Relaxed structures from a DFT study of interstitial O at the 30° Shockley partial in Ge (Fd-3m)

They can include metastable forms and reference structures, such as a clean host or a free molecule. Learned potentials proposed many of the starting structures, and made any amorphous part.

The defect in the perfect supercell (Ge576O), relaxed in r2SCAN:
577
Lattice="20.8635 -19.6703 0 20.8635 19.6703 0 0 0 16.0607" pbc="T T T"
Ge 20.865 -17.211 0.001
Ge 23.182 -16.395 0.001
Ge 16.23 -13.928 0
Ge 23.183 -13.935 0.001
Ge 18.549 -13.111 0
Ge 25.501 -13.12 -0.001
Ge 11.591 -10.652 0
Ge 18.549 -10.654 0
Ge 25.498 -10.658 0.004
Ge 13.91 -9.835 0
Ge 20.867 -9.834 0
Ge 27.818 -9.848 0.009
Ge 13.911 -7.378 0
Ge 20.866 -7.376 0.001
Ge 9.271 -6.56 0
Ge 16.23 -6.561 0
Ge 23.183 -6.555 0.003
Ge 30.113 -6.526 0.042
Ge 9.272 -4.103 0
Ge 16.23 -4.103 0
Ge 23.184 -4.096 0
Ge 30.133 -4.064 0.005
Ge 37.092 -4.089 0
Ge 4.634 -3.283 0
Ge 11.591 -3.286 0
Ge 18.547 -3.28 0
Ge 25.501 -3.273 0.001
Ge 32.458 -3.248 0.005
Ge 4.634 -0.826 0
Ge 11.592 -0.83 0
Ge 18.547 -0.822 -0.001
Ge 25.5 -0.814 0.001
Ge 32.453 -0.794 0.004
Ge 39.411 -0.815 0.001
Ge 0.001 0.001 0.001
Ge 6.953 -0.011 0
Ge 13.913 -0.018 0.001
Ge 20.864 0 0
Ge 27.813 0.019 0.004
Ge 34.776 0.015 0.002
Ge 6.952 2.446 0.001
Ge 13.915 2.436 0.003
Ge 20.863 2.459 -0.001
Ge 27.816 2.474 0.001
Ge 34.775 2.471 0.001
Ge 9.273 3.257 0.001
Ge 16.227 3.272 0
Ge 23.181 3.281 0
Ge 30.135 3.288 0.001
Ge 37.094 3.286 0
Ge 9.271 5.712 0.004
Ge 16.226 5.731 0
Ge 23.18 5.739 0
Ge 30.136 5.745 0
Ge 11.601 6.506 0.012
Ge 18.543 6.555 -0.001
Ge 25.497 6.561 0
Ge 32.455 6.562 0
Ge 11.61 8.959 0.046
Ge 18.541 9.014 0.001
Ge 25.497 9.018 0
Ge 20.859 9.835 0
Ge 27.816 9.837 0
Ge 13.899 12.314 0.003
Ge 20.858 12.293 0
Ge 27.816 12.294 0
Ge 16.223 13.117 0.002
Ge 23.177 13.113 -0.001
Ge 23.178 15.57 0
Ge 18.547 16.395 0.002
Ge 19.705 -16.391 2.008
Ge 19.706 -13.933 2.008
Ge 26.659 -13.939 2.008
Ge 15.07 -13.111 2.008
Ge 22.024 -13.115 2.008
Ge 15.071 -10.654 2.008
Ge 22.023 -10.656 2.009
Ge 28.975 -10.665 2.017
Ge 10.431 -9.834 2.008
Ge 17.39 -9.837 2.007
Ge 24.34 -9.838 2.011
Ge 10.431 -7.377 2.008
Ge 17.39 -7.381 2.007
Ge 24.341 -7.378 2.01
Ge 31.301 -7.378 2.019
Ge 12.751 -6.561 2.007
Ge 19.707 -6.558 2.009
Ge 26.66 -6.561 2.011
Ge 33.614 -6.546 2.017
Ge 5.794 -4.1 2.008
Ge 12.751 -4.104 2.007
Ge 19.707 -4.1 2.007
Ge 26.662 -4.099 2.005
Ge 33.613 -4.086 2.009
Ge 8.113 -3.284 2.008
Ge 15.07 -3.287 2.008
Ge 22.024 -3.278 2.008
Ge 28.974 -3.256 2.011
Ge 35.933 -3.272 2.009
Ge 1.16 -0.82 2.008
Ge 8.113 -0.827 2.008
Ge 15.072 -0.831 2.008
Ge 22.024 -0.819 2.007
Ge 28.975 -0.801 2.01
Ge 35.932 -0.813 2.008
Ge 3.478 -0.002 2.008
Ge 10.433 -0.011 2.008
Ge 17.387 -0.004 2.007
Ge 24.34 0.003 2.008
Ge 31.294 0.017 2.012
Ge 38.251 0.004 2.008
Ge 10.434 2.445 2.01
Ge 3.478 2.456 2.008
Ge 17.387 2.455 2.007
Ge 24.34 2.462 2.007
Ge 31.294 2.472 2.01
Ge 38.251 2.462 2.008
Ge 5.796 3.273 2.007
Ge 12.756 3.252 2.012
Ge 19.704 3.278 2.007
Ge 26.656 3.287 2.009
Ge 33.614 3.287 2.009
Ge 12.76 5.705 2.016
Ge 19.702 5.737 2.007
Ge 26.657 5.744 2.008
Ge 33.614 5.743 2.008
Ge 8.114 6.546 2.009
Ge 15.066 6.56 2.004
Ge 22.02 6.559 2.007
Ge 28.976 6.562 2.007
Ge 15.061 9.024 2.005
Ge 22.019 9.017 2.008
Ge 28.976 9.019 2.008
Ge 10.427 9.829 2.018
Ge 17.382 9.837 2.009
Ge 24.336 9.839 2.007
Ge 17.384 12.297 2.01
Ge 24.337 12.296 2.007
Ge 19.702 13.115 2.009
Ge 26.656 13.113 2.007
Ge 19.705 15.574 2.009
Ge 22.023 16.392 2.008
Ge 20.864 -17.212 4.015
Ge 23.182 -16.393 4.015
Ge 16.229 -13.932 4.015
Ge 23.183 -13.935 4.016
Ge 18.547 -13.114 4.016
Ge 25.501 -13.116 4.016
Ge 11.591 -10.653 4.015
Ge 18.547 -10.656 4.016
Ge 25.501 -10.657 4.019
Ge 13.91 -9.836 4.015
Ge 20.865 -9.836 4.017
Ge 27.819 -9.839 4.023
Ge 13.911 -7.38 4.015
Ge 20.866 -7.378 4.016
Ge 27.82 -7.379 4.02
Ge 9.271 -6.558 4.015
Ge 16.23 -6.565 4.014
Ge 23.184 -6.558 4.018
Ge 30.137 -6.558 4.025
Ge 9.273 -4.101 4.015
Ge 16.232 -4.109 4.012
Ge 23.184 -4.099 4.015
Ge 30.137 -4.095 4.011
Ge 37.09 -4.095 4.017
Ge 4.636 -3.28 4.016
Ge 11.592 -3.285 4.015
Ge 18.547 -3.281 4.014
Ge 25.503 -3.279 4.014
Ge 32.453 -3.272 4.018
Ge 4.637 -0.822 4.015
Ge 11.593 -0.828 4.015
Ge 18.548 -0.823 4.013
Ge 25.5 -0.819 4.014
Ge 32.453 -0.813 4.016
Ge 39.409 -0.818 4.016
Ge 0 0 4.016
Ge 6.955 -0.004 4.015
Ge 13.913 -0.013 4.016
Ge 20.864 0 4.013
Ge 27.815 0.01 4.017
Ge 34.772 0.005 4.016
Ge 13.914 2.444 4.018
Ge 6.956 2.454 4.015
Ge 20.864 2.459 4.013
Ge 27.816 2.468 4.016
Ge 34.773 2.463 4.016
Ge 9.274 3.272 4.015
Ge 16.227 3.278 4.013
Ge 23.18 3.282 4.014
Ge 30.134 3.288 4.016
Ge 37.091 3.281 4.015
Ge 9.274 5.73 4.017
Ge 16.225 5.739 4.013
Ge 23.18 5.74 4.014
Ge 30.135 5.744 4.015
Ge 11.592 6.55 4.01
Ge 18.543 6.558 4.014
Ge 25.495 6.566 4.012
Ge 32.454 6.561 4.016
Ge 11.591 9.013 4.025
Ge 18.541 9.017 4.017
Ge 25.496 9.022 4.014
Ge 13.906 9.838 4.019
Ge 20.859 9.837 4.016
Ge 27.815 9.838 4.014
Ge 13.906 12.297 4.024
Ge 20.86 12.295 4.017
Ge 27.816 12.295 4.015
Ge 16.225 13.116 4.019
Ge 23.178 13.114 4.016
Ge 23.181 15.572 4.016
Ge 18.544 16.393 4.016
Ge 19.705 -16.392 6.023
Ge 19.706 -13.934 6.023
Ge 26.661 -13.936 6.024
Ge 15.069 -13.112 6.023
Ge 22.024 -13.114 6.023
Ge 15.07 -10.655 6.023
Ge 22.025 -10.656 6.025
Ge 28.979 -10.658 6.031
Ge 10.431 -9.834 6.022
Ge 17.389 -9.837 6.024
Ge 24.344 -9.837 6.027
Ge 10.431 -7.378 6.022
Ge 17.389 -7.38 6.023
Ge 24.345 -7.378 6.026
Ge 31.294 -7.376 6.037
Ge 12.751 -6.562 6.022
Ge 19.707 -6.558 6.024
Ge 26.663 -6.558 6.029
Ge 33.611 -6.554 6.033
Ge 5.795 -4.099 6.023
Ge 12.752 -4.105 6.021
Ge 19.706 -4.1 6.021
Ge 26.661 -4.098 6.023
Ge 33.612 -4.094 6.026
Ge 8.113 -3.282 6.022
Ge 15.073 -3.295 6.018
Ge 22.023 -3.278 6.021
Ge 28.979 -3.278 6.02
Ge 35.93 -3.275 6.024
Ge 1.159 -0.82 6.023
Ge 8.114 -0.824 6.022
Ge 15.077 -0.842 6.014
Ge 22.022 -0.819 6.021
Ge 28.977 -0.815 6.021
Ge 35.931 -0.817 6.023
Ge 3.477 -0.001 6.022
Ge 10.433 -0.007 6.021
Ge 17.389 -0.003 6.02
Ge 24.339 0.003 6.02
Ge 31.294 0.008 6.022
Ge 38.249 0.002 6.023
Ge 3.478 2.457 6.023
Ge 10.434 2.451 6.021
Ge 17.389 2.457 6.019
Ge 24.339 2.462 6.02
Ge 31.294 2.466 6.022
Ge 38.251 2.46 6.023
Ge 5.796 3.275 6.023
Ge 12.752 3.271 6.019
Ge 19.706 3.278 6.02
Ge 26.652 3.296 6.015
Ge 33.614 3.283 6.023
Ge 12.75 5.733 6.018
Ge 19.705 5.737 6.02
Ge 33.614 5.741 6.022
Ge 26.654 5.751 6.018
Ge 8.116 6.553 6.025
Ge 15.067 6.557 6.022
Ge 22.021 6.559 6.021
Ge 28.974 6.565 6.021
Ge 15.063 9.017 6.029
Ge 22.019 9.017 6.024
Ge 28.975 9.021 6.022
Ge 10.433 9.832 6.035
Ge 17.382 9.836 6.026
Ge 24.337 9.838 6.023
Ge 17.382 12.295 6.028
Ge 24.337 12.296 6.024
Ge 19.7 13.114 6.025
Ge 26.656 13.113 6.023
Ge 19.703 15.573 6.024
Ge 22.021 16.392 6.023
Ge 20.864 -17.212 8.03
Ge 23.182 -16.393 8.03
Ge 16.229 -13.931 8.03
Ge 23.184 -13.934 8.031
Ge 18.548 -13.113 8.03
Ge 25.502 -13.116 8.032
Ge 11.591 -10.651 8.029
Ge 18.549 -10.655 8.031
Ge 25.504 -10.656 8.035
Ge 13.91 -9.835 8.03
Ge 20.868 -9.835 8.033
Ge 27.823 -9.837 8.041
Ge 13.911 -7.378 8.03
Ge 20.867 -7.377 8.031
Ge 27.824 -7.377 8.039
Ge 9.271 -6.56 8.03
Ge 16.23 -6.561 8.03
Ge 23.185 -6.555 8.032
Ge 9.272 -4.104 8.029
Ge 16.231 -4.105 8.029
Ge 23.182 -4.096 8.028
Ge 30.138 -4.098 8.029
Ge 37.088 -4.096 8.033
Ge 4.635 -3.281 8.03
Ge 11.591 -3.288 8.028
Ge 18.547 -3.28 8.029
Ge 25.498 -3.275 8.028
Ge 32.453 -3.27 8.032
Ge 4.636 -0.823 8.03
Ge 11.593 -0.833 8.026
Ge 18.547 -0.822 8.028
Ge 25.498 -0.814 8.027
Ge 32.454 -0.811 8.029
Ge 39.409 -0.819 8.03
Ge 0 0 8.03
Ge 6.954 -0.005 8.029
Ge 13.918 -0.031 8.016
Ge 20.864 0 8.029
Ge 27.806 0.035 8.009
Ge 34.773 0.006 8.031
Ge 13.924 2.418 8.005
Ge 6.955 2.453 8.03
Ge 20.864 2.459 8.029
Ge 27.811 2.485 8.018
Ge 34.773 2.464 8.03
Ge 9.274 3.269 8.028
Ge 16.229 3.273 8.026
Ge 23.181 3.281 8.028
Ge 30.134 3.292 8.026
Ge 37.092 3.281 8.03
Ge 9.275 5.728 8.03
Ge 16.23 5.734 8.027
Ge 23.18 5.739 8.029
Ge 30.135 5.747 8.027
Ge 11.592 6.551 8.027
Ge 18.546 6.555 8.028
Ge 25.497 6.562 8.029
Ge 32.455 6.563 8.029
Ge 18.54 9.015 8.033
Ge 25.496 9.019 8.03
Ge 13.903 9.835 8.04
Ge 20.858 9.835 8.032
Ge 27.815 9.837 8.03
Ge 13.902 12.295 8.043
Ge 20.858 12.294 8.034
Ge 27.816 12.293 8.03
Ge 16.221 13.114 8.037
Ge 23.177 13.113 8.031
Ge 23.18 15.571 8.03
Ge 18.543 16.393 8.031
Ge 30.145 -6.566 8.058
Ge 11.583 9.019 8.053
Ge 19.706 -16.39 10.037
Ge 19.707 -13.932 10.038
Ge 26.66 -13.939 10.039
Ge 15.071 -13.108 10.037
Ge 22.025 -13.112 10.038
Ge 15.071 -10.652 10.037
Ge 22.029 -10.653 10.04
Ge 28.984 -10.665 10.046
Ge 10.431 -9.834 10.037
Ge 17.39 -9.835 10.038
Ge 24.348 -9.833 10.043
Ge 10.432 -7.377 10.037
Ge 17.39 -7.378 10.038
Ge 24.346 -7.373 10.04
Ge 12.751 -6.56 10.037
Ge 19.707 -6.556 10.038
Ge 26.666 -6.554 10.046
Ge 5.793 -4.103 10.037
Ge 12.752 -4.104 10.036
Ge 19.707 -4.098 10.037
Ge 26.66 -4.089 10.035
Ge 33.612 -4.086 10.041
Ge 8.112 -3.287 10.036
Ge 15.071 -3.287 10.036
Ge 22.024 -3.277 10.037
Ge 35.931 -3.272 10.04
Ge 28.952 -3.199 9.988
Ge 1.159 -0.821 10.037
Ge 8.112 -0.832 10.035
Ge 15.072 -0.831 10.034
Ge 22.023 -0.819 10.037
Ge 28.964 -0.76 10.012
Ge 35.933 -0.813 10.038
Ge 3.476 -0.003 10.037
Ge 10.431 -0.018 10.033
Ge 17.388 -0.004 10.036
Ge 24.34 0.005 10.036
Ge 31.294 0.025 10.03
Ge 38.251 0.004 10.038
Ge 10.433 2.436 10.03
Ge 3.477 2.455 10.037
Ge 17.388 2.454 10.035
Ge 24.34 2.463 10.036
Ge 31.296 2.479 10.033
Ge 38.252 2.463 10.037
Ge 12.767 3.21 10.007
Ge 5.795 3.272 10.038
Ge 19.704 3.277 10.036
Ge 26.656 3.288 10.035
Ge 33.616 3.291 10.035
Ge 12.783 5.646 9.978
Ge 19.703 5.736 10.037
Ge 26.657 5.744 10.037
Ge 33.615 5.747 10.036
Ge 8.116 6.544 10.04
Ge 15.069 6.55 10.034
Ge 22.02 6.557 10.037
Ge 28.976 6.562 10.037
Ge 22.019 9.015 10.038
Ge 28.976 9.019 10.037
Ge 17.377 9.832 10.041
Ge 24.336 9.836 10.038
Ge 17.376 12.293 10.046
Ge 24.337 12.293 10.038
Ge 19.696 13.113 10.041
Ge 26.655 13.111 10.038
Ge 19.703 15.572 10.038
Ge 22.021 16.391 10.038
Ge 31.292 -7.371 10.089
Ge 33.605 -6.547 10.051
Ge 15.056 9.017 10.052
Ge 10.435 9.819 10.084
Ge 20.865 -17.21 12.044
Ge 23.184 -16.392 12.044
Ge 16.232 -13.925 12.044
Ge 23.186 -13.931 12.045
Ge 18.55 -13.109 12.045
Ge 25.505 -13.11 12.045
Ge 11.591 -10.652 12.045
Ge 18.55 -10.652 12.046
Ge 25.517 -10.644 12.05
Ge 13.91 -9.835 12.045
Ge 20.868 -9.833 12.046
Ge 13.911 -7.378 12.045
Ge 20.867 -7.375 12.046
Ge 9.271 -6.56 12.045
Ge 16.23 -6.56 12.045
Ge 23.185 -6.554 12.047
Ge 30.088 -6.366 11.992
Ge 9.272 -4.103 12.045
Ge 16.23 -4.104 12.045
Ge 23.184 -4.096 12.045
Ge 37.088 -4.101 12.046
Ge 30.106 -3.95 11.992
Ge 4.632 -3.286 12.045
Ge 11.591 -3.286 12.044
Ge 18.547 -3.28 12.045
Ge 25.501 -3.271 12.043
Ge 32.46 -3.23 12.039
Ge 4.631 -0.83 12.044
Ge 11.592 -0.83 12.043
Ge 18.547 -0.822 12.044
Ge 25.5 -0.812 12.044
Ge 32.46 -0.781 12.039
Ge 39.409 -0.818 12.045
Ge 0 0 12.044
Ge 6.95 -0.018 12.043
Ge 13.912 -0.017 12.043
Ge 20.864 0 12.045
Ge 27.814 0.017 12.042
Ge 34.781 0.025 12.043
Ge 6.947 2.435 12.043
Ge 13.914 2.438 12.04
Ge 20.863 2.459 12.044
Ge 27.816 2.473 12.044
Ge 34.778 2.478 12.043
Ge 9.266 3.242 12.04
Ge 16.228 3.271 12.043
Ge 23.181 3.281 12.045
Ge 30.135 3.289 12.044
Ge 37.097 3.29 12.044
Ge 9.269 5.691 12.037
Ge 16.226 5.729 12.043
Ge 23.18 5.739 12.045
Ge 30.136 5.745 12.044
Ge 11.628 6.385 11.98
Ge 18.543 6.555 12.045
Ge 25.497 6.561 12.045
Ge 32.455 6.562 12.045
Ge 11.635 8.794 11.977
Ge 18.54 9.014 12.047
Ge 25.497 9.018 12.045
Ge 20.858 9.834 12.046
Ge 27.816 9.836 12.045
Ge 20.858 12.292 12.047
Ge 27.816 12.293 12.045
Ge 23.176 13.111 12.046
Ge 23.177 15.568 12.046
Ge 18.543 16.39 12.044
Ge 27.843 -9.828 12.056
Ge 27.836 -7.355 12.06
Ge 13.875 9.815 12.064
Ge 13.869 12.292 12.069
Ge 16.2 13.102 12.052
O 31.477 -8.604 13.449
Ge 31.307 -6.932 14.012
Ge 10.45 9.394 14.005
Ge 19.715 -16.381 14.053
Ge 26.635 -13.977 14.05
Ge 19.712 -13.925 14.053
Ge 15.071 -13.109 14.053
Ge 22.029 -13.109 14.053
Ge 15.071 -10.652 14.053
Ge 22.029 -10.651 14.054
Ge 28.924 -10.747 14.068
Ge 10.431 -9.834 14.053
Ge 17.389 -9.835 14.053
Ge 24.347 -9.832 14.055
Ge 10.432 -7.377 14.053
Ge 17.389 -7.378 14.053
Ge 24.343 -7.373 14.056
Ge 12.751 -6.56 14.053
Ge 19.707 -6.557 14.054
Ge 26.657 -6.546 14.056
Ge 33.677 -6.404 14.072
Ge 5.793 -4.102 14.053
Ge 12.751 -4.103 14.052
Ge 19.707 -4.099 14.053
Ge 26.66 -4.086 14.053
Ge 33.666 -3.978 14.054
Ge 8.112 -3.286 14.053
Ge 15.071 -3.287 14.053
Ge 22.024 -3.277 14.053
Ge 28.971 -3.243 14.052
Ge 35.977 -3.212 14.051
Ge 1.153 -0.827 14.053
Ge 8.112 -0.829 14.053
Ge 15.072 -0.831 14.052
Ge 22.024 -0.819 14.053
Ge 28.973 -0.79 14.057
Ge 35.956 -0.769 14.053
Ge 3.47 -0.014 14.052
Ge 10.432 -0.015 14.052
Ge 17.387 -0.004 14.052
Ge 24.341 0.004 14.053
Ge 31.296 0.018 14.053
Ge 38.27 0.028 14.053
Ge 3.466 2.441 14.053
Ge 10.432 2.441 14.052
Ge 17.387 2.454 14.052
Ge 24.34 2.463 14.053
Ge 31.296 2.474 14.053
Ge 38.262 2.48 14.053
Ge 5.782 3.244 14.052
Ge 12.756 3.245 14.056
Ge 19.704 3.277 14.052
Ge 26.656 3.288 14.053
Ge 33.616 3.288 14.053
Ge 12.758 5.695 14.05
Ge 19.703 5.736 14.052
Ge 26.657 5.744 14.053
Ge 33.615 5.745 14.053
Ge 8.085 6.481 14.052
Ge 15.066 6.545 14.052
Ge 22.02 6.557 14.053
Ge 28.976 6.562 14.053
Ge 15.064 9.005 14.054
Ge 22.019 9.015 14.054
Ge 28.976 9.019 14.053
Ge 17.379 9.833 14.055
Ge 24.337 9.836 14.053
Ge 17.377 12.292 14.054
Ge 24.337 12.293 14.053
Ge 19.696 13.111 14.054
Ge 26.656 13.111 14.053
Ge 19.7 15.569 14.053
Ge 22.017 16.387 14.053
Ge 27.811 -7.383 16.059
Ge 13.904 9.844 16.052
